Relaxed structures from a DFT study of Zr in place of one Cu atom 1.0 Å below the Al-terminated θ-CuAl2(001) surface

They can include metastable forms, forms that only their symmetry keeps from distorting, and reference structures, such as a clean host or a free molecule. Many lattices were held, and may come from another functional. Learned potentials proposed many of the starting structures, and made any amorphous part.

A slab (48 Al, 19 Cu and 1 Zr atoms), relaxed in rev-vdW-DF2 with the first 24 atoms held:
68
Lattice="8.5418 0 0 0 8.5418 0 0 0 25.7" pbc="T T F"
Al 2.135 0.783 5.5
Al 5.054 2.135 5.5
Al 7.758 2.135 5.5
Al 2.135 3.488 5.5
Al 6.406 5.054 5.5
Al 0.783 6.406 5.5
Al 3.488 6.406 5.5
Al 6.406 7.758 5.5
Cu 0 0 6.717
Cu 4.271 0 6.717
Cu 0 4.271 6.717
Cu 4.271 4.271 6.717
Al 6.406 0.783 7.934
Al 0.783 2.135 7.934
Al 3.488 2.135 7.934
Al 6.406 3.488 7.934
Al 2.135 5.054 7.934
Al 5.054 6.406 7.934
Al 7.758 6.406 7.934
Al 2.135 7.758 7.934
Cu 0 0 9.15
Cu 4.271 0 9.15
Cu 0 4.271 9.15
Cu 4.271 4.271 9.15
Al 6.404 5.047 10.347
Al 0.768 6.42 10.337
Al 2.143 0.785 10.356
Al 5.052 2.119 10.365
Al 7.778 2.147 10.352
Al 2.135 3.487 10.355
Al 3.483 6.4 10.357
Al 6.413 7.776 10.357
Cu 4.27 4.26 11.54
Cu 0.004 0.041 11.564
Cu 0.012 4.285 11.581
Cu 4.278 8.519 11.59
Al 6.416 3.454 12.704
Al 2.171 5.06 12.736
Al 7.722 6.448 12.685
Al 6.4 0.779 12.788
Al 3.48 2.097 12.778
Al 0.794 2.18 12.786
Al 5.061 6.376 12.755
Al 2.147 7.821 12.753
Cu 8.541 0.096 13.993
Cu 4.258 4.191 13.955
Cu 0.037 4.342 14.041
Cu 4.297 8.492 14.052
Al 0.952 6.545 14.844
Al 6.383 5.036 14.949
Al 5.109 2.042 15.13
Al 7.836 2.24 15.225
Al 2.135 3.544 15.235
Al 3.659 6.25 15.21
Al 2.192 0.769 15.291
Al 6.472 7.809 15.261
Cu 4.453 4.114 16.437
Cu 0.023 0.036 16.501
Cu 4.18 8.205 16.616
Zr 8.499 4.944 16.921
Al 1.96 7.14 17.336
Al 5.652 6.124 17.383
Al 0.929 2.229 17.494
Al 6.458 3.089 17.515
Al 3.723 1.918 17.574
Al 6.171 0.496 17.848
Al 2.552 4.41 17.905
Al 7.866 7.244 18.533

A slab (48 Al, 19 Cu and 1 Zr atoms), relaxed in rev-vdW-DF2 with the first 24 atoms held:
68
Lattice="8.5418 0 0 0 8.5418 0 0 0 25.7" pbc="T T F"
Al 2.135 0.783 5.5
Al 5.054 2.135 5.5
Al 7.758 2.135 5.5
Al 2.135 3.488 5.5
Al 6.406 5.054 5.5
Al 0.783 6.406 5.5
Al 3.488 6.406 5.5
Al 6.406 7.758 5.5
Cu 0 0 6.717
Cu 4.271 0 6.717
Cu 0 4.271 6.717
Cu 4.271 4.271 6.717
Al 6.406 0.783 7.934
Al 0.783 2.135 7.934
Al 3.488 2.135 7.934
Al 6.406 3.488 7.934
Al 2.135 5.054 7.934
Al 5.054 6.406 7.934
Al 7.758 6.406 7.934
Al 2.135 7.758 7.934
Cu 0 0 9.15
Cu 4.271 0 9.15
Cu 0 4.271 9.15
Cu 4.271 4.271 9.15
Al 2.126 0.792 10.343
Al 7.767 2.137 10.337
Al 2.151 3.505 10.348
Al 0.772 6.405 10.339
Al 5.065 2.137 10.355
Al 6.414 5.039 10.358
Al 3.499 6.399 10.357
Al 6.391 7.767 10.379
Cu 4.239 0 11.581
Cu 0.005 4.265 11.581
Cu 4.307 4.268 11.56
Cu 8.53 8.536 11.553
Al 0.791 2.102 12.718
Al 3.541 2.146 12.741
Al 2.17 5.077 12.699
Al 5.072 6.413 12.744
Al 7.749 6.388 12.749
Al 6.354 0.799 12.784
Al 6.424 3.5 12.783
Al 2.09 7.748 12.771
Cu 4.194 0.004 14.027
Cu 0.052 4.235 14.031
Cu 4.37 4.296 14.025
Cu 8.445 8.531 13.96
Al 2.264 3.325 14.824
Al 3.424 6.38 15.037
Al 1.949 0.641 15.218
Al 7.585 2.131 15.156
Al 0.659 6.445 15.177
Al 6.279 7.739 15.15
Al 4.865 2.09 15.313
Al 6.493 4.986 15.276
Cu 8.323 0.057 16.419
Cu 3.997 4.297 16.62
Cu 3.891 8.489 16.617
Zr 0.466 4.079 16.814
Al 2.799 2.283 17.387
Al 5.103 6.403 17.443
Al 6.232 3.332 17.481
Al 6.079 0.455 17.647
Al 2.362 6.03 17.565
Al 7.732 6.458 17.57
Al 1.765 8.489 18.081
Al 8.364 1.763 18.245

A slab (48 Al, 19 Cu and 1 Zr atoms), relaxed in rev-vdW-DF2 with the first 24 atoms held:
68
Lattice="8.5418 0 0 0 8.5418 0 0 0 25.7" pbc="T T F"
Al 2.135 0.783 5.5
Al 5.054 2.135 5.5
Al 7.758 2.135 5.5
Al 2.135 3.488 5.5
Al 6.406 5.054 5.5
Al 0.783 6.406 5.5
Al 3.488 6.406 5.5
Al 6.406 7.758 5.5
Cu 0 0 6.717
Cu 4.271 0 6.717
Cu 0 4.271 6.717
Cu 4.271 4.271 6.717
Al 6.406 0.783 7.934
Al 0.783 2.135 7.934
Al 3.488 2.135 7.934
Al 6.406 3.488 7.934
Al 2.135 5.054 7.934
Al 5.054 6.406 7.934
Al 7.758 6.406 7.934
Al 2.135 7.758 7.934
Cu 0 0 9.15
Cu 4.271 0 9.15
Cu 0 4.271 9.15
Cu 4.271 4.271 9.15
Al 2.146 0.757 10.335
Al 7.72 2.144 10.277
Al 2.143 3.524 10.314
Al 6.394 5.055 10.344
Al 6.406 7.744 10.319
Al 5.043 2.128 10.375
Al 0.754 6.44 10.399
Al 3.461 6.392 10.362
Cu 0 0.054 11.643
Cu 4.255 4.278 11.578
Cu 8.511 4.341 11.553
Cu 4.219 8.476 11.574
Al 0.947 2.241 12.424
Al 6.349 0.735 12.627
Al 6.415 3.445 12.698
Al 5.103 6.337 12.717
Al 3.614 2.068 12.765
Al 2.118 5.089 12.777
Al 7.799 6.488 12.843
Al 2.066 7.861 12.96
Cu 8.526 4.093 14.006
Cu 4.353 8.479 14.013
Cu 4.215 4.129 14.087
Zr 8.467 0.659 14.557
Al 2.027 3.065 14.893
Al 5.421 1.999 15.051
Al 6.402 4.778 15.143
Al 0.788 6.333 15.071
Al 3.604 6.347 15.057
Al 6.373 7.42 15.14
Al 2.551 0.535 15.663
Al 8.135 2.965 16.261
Cu 4.514 8.069 16.735
Al 3.616 4.205 16.793
Cu 1.216 4.893 17.133
Cu 0.587 0.59 17.303
Al 6.679 0.786 17.251
Cu 5.88 3.363 17.265
Al 5.601 5.986 17.483
Al 8.193 6.92 17.531
Al 2.418 7.023 17.529
Al 4.149 1.688 17.768
Al 1.68 2.654 18.057
Al 7.713 4.412 18.52

A slab (48 Al, 19 Cu and 1 Zr atoms), relaxed in rev-vdW-DF2 with the first 24 atoms held:
68
Lattice="8.5418 0 0 0 8.5418 0 0 0 25.7" pbc="T T F"
Al 2.135 0.783 5.5
Al 5.054 2.135 5.5
Al 7.758 2.135 5.5
Al 2.135 3.488 5.5
Al 6.406 5.054 5.5
Al 0.783 6.406 5.5
Al 3.488 6.406 5.5
Al 6.406 7.758 5.5
Cu 0 0 6.717
Cu 4.271 0 6.717
Cu 0 4.271 6.717
Cu 4.271 4.271 6.717
Al 6.406 0.783 7.934
Al 0.783 2.135 7.934
Al 3.488 2.135 7.934
Al 6.406 3.488 7.934
Al 2.135 5.054 7.934
Al 5.054 6.406 7.934
Al 7.758 6.406 7.934
Al 2.135 7.758 7.934
Cu 0 0 9.15
Cu 4.271 0 9.15
Cu 0 4.271 9.15
Cu 4.271 4.271 9.15
Al 2.129 0.795 10.319
Al 5.08 2.149 10.327
Al 2.123 3.509 10.347
Al 6.399 5.035 10.345
Al 0.791 6.392 10.312
Al 3.478 6.422 10.347
Al 7.765 2.103 10.374
Al 6.417 7.785 10.354
Cu 4.322 0.059 11.555
Cu 8.53 4.234 11.572
Cu 4.249 4.281 11.556
Cu 0.017 8.481 11.649
Al 7.611 6.304 12.539
Al 3.465 2.2 12.644
Al 2.199 7.82 12.646
Al 0.768 2.128 12.664
Al 4.975 6.469 12.697
Al 6.412 3.414 12.8
Al 2.046 5.116 12.803
Al 6.531 0.615 12.934
Cu 4.222 0.131 13.971
Cu 4.27 4.377 13.956
Cu 8.481 4.368 14.079
Al 2.14 1.287 14.828
Zr 0.279 7.556 14.78
Al 7.9 1.998 14.965
Al 3.424 6.492 14.967
Al 5.016 2.245 15.086
Al 6.411 5.498 15.105
Al 2.081 4.039 15.456
Al 6.039 8.224 15.535
Cu 4.454 4.307 16.437
Cu 8.537 5.085 16.504
Cu 3.55 8.437 16.545
Al 6.642 3.476 17.116
Cu 7.448 1.122 17.191
Al 1.886 6.54 17.185
Al 1.199 0.499 17.295
Al 3.344 2.235 17.402
Al 7.507 7.135 17.527
Al 4.793 6.446 17.623
Al 0.677 3.046 17.75
Al 5.359 0.498 18.232
Al 2.896 4.56 18.523

A slab (48 Al, 19 Cu and 1 Zr atoms), relaxed in rev-vdW-DF2 with the first 24 atoms held:
68
Lattice="8.5418 0 0 0 8.5418 0 0 0 25.7" pbc="T T F"
Al 2.135 0.783 5.5
Al 5.054 2.135 5.5
Al 7.758 2.135 5.5
Al 2.135 3.488 5.5
Al 6.406 5.054 5.5
Al 0.783 6.406 5.5
Al 3.488 6.406 5.5
Al 6.406 7.758 5.5
Cu 0 0 6.717
Cu 4.271 0 6.717
Cu 0 4.271 6.717
Cu 4.271 4.271 6.717
Al 6.406 0.783 7.934
Al 0.783 2.135 7.934
Al 3.488 2.135 7.934
Al 6.406 3.488 7.934
Al 2.135 5.054 7.934
Al 5.054 6.406 7.934
Al 7.758 6.406 7.934
Al 2.135 7.758 7.934
Cu 0 0 9.15
Cu 4.271 0 9.15
Cu 0 4.271 9.15
Cu 4.271 4.271 9.15
Al 2.144 0.819 10.292
Al 5.09 2.163 10.349
Al 6.397 5.022 10.325
Al 0.795 6.387 10.301
Al 6.408 7.769 10.33
Al 7.784 2.106 10.391
Al 2.11 3.499 10.377
Al 3.49 6.441 10.373
Cu 4.371 0.083 11.572
Cu 8.51 4.203 11.581
Cu 4.234 4.293 11.562
Cu 0.022 8.483 11.614
Al 7.55 6.34 12.491
Al 2.273 7.908 12.609
Al 3.462 2.189 12.703
Al 1.97 5.178 12.721
Al 0.747 2.059 12.826
Al 6.319 3.535 12.819
Al 4.932 6.447 12.815
Al 6.535 0.709 12.903
Cu 4.379 0.05 14.023
Cu 4.075 4.399 13.97
Cu 8.338 4.559 14.072
Zr 0.213 7.971 14.487
Al 7.62 2.243 15.005
Al 2.998 6.572 15.016
Al 2.349 1.019 15.072
Al 1.803 3.6 15.109
Al 4.823 2.314 15.223
Al 6.104 4.915 15.423
Al 6.164 7.636 15.606
Al 0.324 5.751 16.23
Cu 3.655 4.413 16.405
Cu 4.215 0.207 16.58
Cu 7.643 3.689 17.202
Al 0.574 1.654 17.3
Cu 8.079 7.988 17.305
Al 6.362 1.309 17.446
Al 1.968 7.834 17.351
Al 4.312 6.455 17.541
Al 3.284 2.174 17.639
Al 1.558 4.174 17.977
Al 5.333 3.857 18.134
Al 6.88 6.032 18.098
